Relaxed crystal structures

ReZn6 (Fm-3m), relaxed in r2SCAN:
{"group": "Fm-3m", "cell": {"a": 7.51}, "sites": [["Re", "4a", 0, 0, 0], ["Zn", "24d", 0, 0.25, 0.25]]}

ReSi2 (I4/mmm), relaxed in r2SCAN:
{"group": "I4/mmm", "cell": {"a": 3.174, "c": 7.77}, "sites": [["Re", "2a", 0, 0, 0], ["Si", "4e", 0, 0, 0.3315]]}

ReB3 (P-6m2), relaxed in r2SCAN:
{"group": "P-6m2", "cell": {"a": 2.916, "c": 4.563}, "sites": [["Re", "1a", 0, 0, 0], ["B", "1b", 0, 0, 0.5], ["B", "2h", "1/3", "2/3", 0.3184]]}

ReBe5 (F-43m), relaxed in r2SCAN:
{"group": "F-43m", "cell": {"a": 6}, "sites": [["Re", "4a", 0, 0, 0], ["Be", "4c", 0.25, 0.25, 0.25], ["Be", "16e", 0.6272, 0.6272, 0.6272]]}

ReAl2 (I4/mmm), relaxed in r2SCAN:
{"group": "I4/mmm", "cell": {"a": 3.198, "c": 8.432}, "sites": [["Re", "2a", 0, 0, 0], ["Al", "4e", 0, 0, 0.34]]}

ReBeB2 (P-6m2), relaxed in r2SCAN:
{"group": "P-6m2", "cell": {"a": 2.976, "c": 4.684}, "sites": [["Re", "1a", 0, 0, 0], ["Be", "1b", 0, 0, 0.5], ["B", "2h", "1/3", "2/3", 0.3124]]}

ReGa4 (Im-3m), relaxed in r2SCAN:
{"group": "Im-3m", "cell": {"a": 5.753}, "sites": [["Re", "2a", 0, 0, 0], ["Ga", "8c", 0.25, 0.25, 0.25]]}

ReBe2B (P-3m1), relaxed in PBEsol:
{"group": "P-3m1", "cell": {"a": 3.17, "c": 4.352}, "sites": [["Re", "1a", 0, 0, 0], ["B", "1b", 0, 0, 0.5], ["Be", "2d", "1/3", "2/3", 0.3554]]}

ReAl4 (Im-3m), relaxed in r2SCAN:
{"group": "Im-3m", "cell": {"a": 5.791}, "sites": [["Re", "2a", 0, 0, 0], ["Al", "8c", 0.25, 0.25, 0.25]]}

ReBe4Si (F-43m), relaxed in r2SCAN:
{"group": "F-43m", "cell": {"a": 6.061}, "sites": [["Re", "4a", 0, 0, 0], ["Si", "4c", 0.25, 0.25, 0.25], ["Be", "16e", 0.627, 0.627, 0.627]]}

MoReBe4 (F-43m), relaxed in r2SCAN:
{"group": "F-43m", "cell": {"a": 6.213}, "sites": [["Re", "4a", 0, 0, 0], ["Mo", "4c", 0.25, 0.25, 0.25], ["Be", "16e", 0.6252, 0.6252, 0.6252]]}

ReBe4Ge (F-43m), relaxed in PBEsol:
{"group": "F-43m", "cell": {"a": 6.166}, "sites": [["Re", "4a", 0, 0, 0], ["Ge", "4c", 0.25, 0.25, 0.25], ["Be", "16e", 0.6274, 0.6274, 0.6274]]}

ReAl (P4/nmm), relaxed in r2SCAN:
{"group": "P4/nmm", "origin": 2, "cell": {"a": 3.082, "c": 5.942}, "sites": [["Re", "2c", 0.25, 0.25, 0.134], ["Al", "2c", 0.25, 0.25, 0.628]]}
